Relaxed structures: Zn0.375Cd0.625Se/Cd0.3125Mg0.6875Se on InP(001)

Each layer is strained to the substrate's lattice, and an alloy is one quasirandom cell.

A superlattice of the two layers (Cd24Mg15Se48Zn9), relaxed in r2SCAN:
96
Lattice="8.3226 0 0 0 8.3226 0 0 0 36.4329" pbc="T T T"
Cd 4.16 0.039 0.805
Zn 0.019 0.057 0.758
Cd 0.011 4.141 0.783
Cd 4.153 4.131 0.814
Se 6.377 0.128 2.24
Se 1.958 0.121 2.264
Se 2.073 4.057 2.415
Se 6.251 4.054 2.391
Zn 2.038 2.044 3.802
Zn 6.285 2.046 3.79
Cd 2.032 6.297 3.786
Cd 6.293 6.299 3.762
Se 4.164 1.952 5.101
Se 8.319 2.077 5.234
Se 4.169 6.347 5.294
Se 8.316 6.239 5.425
Zn 4.163 0.037 6.651
Zn 8.318 0.039 6.663
Cd 4.161 4.096 6.666
Zn 8.317 4.115 6.673
Se 2.079 0.016 7.987
Se 6.241 0.016 7.992
Se 1.957 4.158 8.128
Se 6.36 4.158 8.133
Cd 2.02 2.034 9.669
Cd 6.296 2.034 9.671
Cd 2.023 6.301 9.677
Cd 6.294 6.301 9.679
Se 4.159 2.072 11.175
Se 4.159 6.247 11.227
Se 8.319 1.943 11.343
Se 8.32 6.38 11.394
Cd 4.16 0.028 12.815
Cd 4.162 4.13 12.793
Cd 8.318 4.137 12.796
Zn 8.314 0.032 12.873
Se 1.985 0.104 14.316
Se 6.328 0.099 14.327
Se 2.082 4.044 14.391
Se 6.236 4.049 14.402
Zn 2.069 2.055 15.819
Zn 6.245 2.055 15.824
Cd 2.076 6.257 15.807
Cd 6.244 6.257 15.833
Se 0 2.071 17.183
Se 4.153 2.095 17.185
Se 0.01 6.239 17.406
Se 4.149 6.187 17.412
Mg 4.144 4.085 18.837
Cd 4.142 0.048 18.867
Cd 0.018 0.064 18.899
Cd 0.019 4.086 18.902
Se 6.171 4.174 20.393
Se 2.088 0.02 20.524
Se 2.154 4.121 20.454
Se 6.234 8.294 20.463
Mg 2.089 6.215 21.942
Mg 6.238 6.215 21.934
Mg 2.086 2.091 21.997
Cd 6.23 2.095 22.01
Se 4.172 6.235 23.441
Se 8.317 6.232 23.431
Se 0.054 2.084 23.54
Se 4.099 2.08 23.557
Mg 4.172 4.19 24.975
Mg 8.313 4.188 24.976
Mg 4.172 8.288 24.973
Mg 8.314 8.29 24.973
Se 2.083 4.233 26.432
Se 2.087 8.259 26.444
Se 6.24 4.165 26.475
Se 6.238 8.316 26.485
Cd 2.104 2.092 27.974
Mg 6.225 2.085 27.969
Mg 2.1 6.24 27.993
Mg 6.225 6.235 27.979
Se 0.002 6.239 29.421
Se 8.271 2.092 29.492
Se 4.161 6.168 29.49
Se 4.221 2.148 29.559
Cd 4.158 8.295 31.047
Cd 0.007 4.193 31.081
Mg 4.155 4.186 31.108
Cd 0.01 8.301 31.052
Se 6.205 4.259 32.64
Se 6.248 8.237 32.647
Se 2.118 4.194 32.669
Se 2.082 8.303 32.675
Mg 2.058 2.082 34.105
Cd 6.263 2.084 34.123
Mg 2.064 6.256 34.203
Mg 6.269 6.253 34.238
Se 4.099 2.091 35.603
Se 0.059 1.993 35.687
Se 4.158 6.24 35.669
Se 0.014 6.358 35.76
